Relaxed point defects in LaPrNi8Ru2 (Pmma)

Each is one defect in a periodic cell, named by the atoms that it adds and removes. Nearby atoms may have rearranged, and its site needn't be the most stable one. Unless it was free, the lattice is the bulk crystal's, which may come from another functional.

One interstitial H atom (HLa4Ni32Pr4Ru8, net moment 21.8 μB), relaxed in r2SCAN with the lattice free:
49
Lattice="0 -8.0186 0 -8.8136 -8.0186 -0.0551 -0.0636 12.0279 -10.0735" pbc="T T T"
Ni -2.242 2.035 -8.872
Ni -3.748 4.012 -8.923
Ni -0.73 4.012 -8.878
Ni -2.242 5.989 -8.872
Ni -0.824 8.021 -8.865
La -6.633 0.003 -8.781
La -6.627 4.012 -8.79
Ni -3.586 0.003 -8.676
Ni -8.853 -6.024 -7.615
Ni -8.853 -1.989 -7.615
Ni -4.396 -2.022 -7.569
Ni -4.396 2.027 -7.569
Ni -8.122 -4.007 -6.352
Pr -2.241 4.012 -6.417
Ni -6.629 -6.015 -6.267
Ni -5.162 -4.007 -6.299
Ni -6.629 -1.998 -6.267
Ni -8.073 0.003 -6.298
Ni -5.134 0.003 -6.319
Pr -2.178 0.003 -6.321
Ru -8.839 -6.011 -5.1
Ru -8.839 -2.002 -5.1
Ru -4.432 -2.002 -5.073
Ru -4.432 2.007 -5.073
Ni -2.235 -2.006 -3.878
Ni -2.235 2.011 -3.878
Pr -6.686 -4.007 -3.825
Ni -3.73 -4.007 -3.826
Ni -0.791 -4.007 -3.848
Ni -3.702 0.003 -3.847
Ni -0.742 0.003 -3.793
Pr -6.623 -8.016 -3.728
Ni -8.824 -10.033 -2.586
Ni -8.824 -5.998 -2.586
Ni -4.468 -6.031 -2.576
Ni -4.468 -1.982 -2.576
Ni -5.278 -4.007 -1.469
La -2.237 -8.016 -1.355
La -2.231 -4.007 -1.365
Ni -8.04 -12.025 -1.281
Ni -6.622 -9.993 -1.274
Ni -8.134 -8.016 -1.268
Ni -6.622 -6.039 -1.274
Ni -5.116 -8.016 -1.222
Ru -8.807 -14.013 -0.064
Ru -8.807 -10.037 -0.064
Ru -4.4 -10.077 -0.036
Ru -4.4 -5.955 -0.036
H -4.4 -4.007 -0.036
